Relaxed structures: In0.875Ga0.125As/In0.625Al0.3125Ga0.0625As on In0.75Al0.25As(001)

Each layer is strained to the substrate's lattice, and an alloy is one quasirandom cell.

A superlattice of the two layers (Al8As48Ga4In36), relaxed in r2SCAN:
96
Lattice="8.4584 0 0 0 8.4584 0 0 0 35.852" pbc="T T T"
In 4.241 8.442 0.702
In 8.446 8.437 0.699
Ga 4.246 4.243 0.755
In 8.45 4.247 0.754
As 2.216 4.239 2.182
As 6.248 4.228 2.203
As 2.113 8.454 2.236
As 6.345 0.002 2.254
In 2.134 2.13 3.778
In 6.327 2.128 3.778
In 2.133 6.333 3.767
In 6.326 6.331 3.769
As 8.447 2.121 5.326
As 4.23 6.347 5.325
As 8.457 6.337 5.295
As 4.241 2.111 5.356
In 4.252 4.247 6.878
In 8.434 4.247 6.869
In 4.25 8.44 6.885
In 8.434 8.439 6.877
As 2.122 0.001 8.395
As 2.112 4.228 8.375
As 6.344 4.325 8.467
As 6.332 8.356 8.487
In 2.137 2.125 9.923
In 6.326 2.121 9.922
In 2.132 6.333 9.921
Ga 6.327 6.328 9.926
As 8.362 6.357 11.332
As 0.003 2.095 11.42
As 4.323 6.264 11.414
As 4.233 2.197 11.502
Ga 4.253 4.248 12.875
In 8.446 4.248 12.885
In 4.248 8.439 12.941
In 8.44 8.433 12.945
As 2.221 4.245 14.296
As 6.246 4.229 14.326
As 6.342 0.001 14.512
As 2.116 8.452 14.48
In 2.138 6.283 15.948
In 2.139 2.183 15.952
In 6.324 2.181 15.964
In 6.322 6.279 15.957
As 4.238 2.228 17.548
As 8.453 2.245 17.5
As 0.003 6.215 17.477
As 4.228 6.232 17.525
Al 8.445 4.244 18.941
In 4.249 8.448 18.945
In 8.439 8.447 18.897
Al 4.244 4.245 18.96
As 2.11 4.231 20.258
As 6.349 4.321 20.331
As 2.102 0.008 20.415
As 6.358 8.371 20.491
Al 6.348 6.313 21.842
In 2.11 2.159 21.888
In 6.348 2.154 21.881
In 2.11 6.31 21.878
As 4.349 6.333 23.289
As 8.338 6.331 23.296
As 4.231 2.118 23.424
As 8.456 2.119 23.432
In 4.27 4.268 24.906
In 8.417 4.268 24.909
In 4.27 8.412 24.916
In 8.417 8.412 24.919
As 2.113 4.342 26.389
As 2.114 8.347 26.437
As 6.345 4.224 26.506
As 6.343 8.458 26.553
In 2.111 2.14 27.844
Al 2.111 6.317 27.831
Ga 6.345 6.314 27.848
Al 6.345 2.14 27.86
As 0.001 6.257 29.18
As 4.225 6.25 29.164
As 4.338 2.206 29.277
As 8.346 2.2 29.293
Al 4.264 4.266 30.641
Al 8.421 4.265 30.651
In 4.268 8.42 30.667
In 8.414 8.42 30.706
As 2.118 4.243 31.914
As 6.338 4.356 32.047
As 2.133 0.005 32.156
As 6.317 8.347 32.289
In 2.14 2.197 33.576
In 6.319 2.189 33.588
In 2.138 6.278 33.59
Al 6.319 6.281 33.625
As 8.367 6.312 34.999
As 0.005 2.139 35.074
As 4.318 6.214 35.099
As 4.226 2.242 35.172
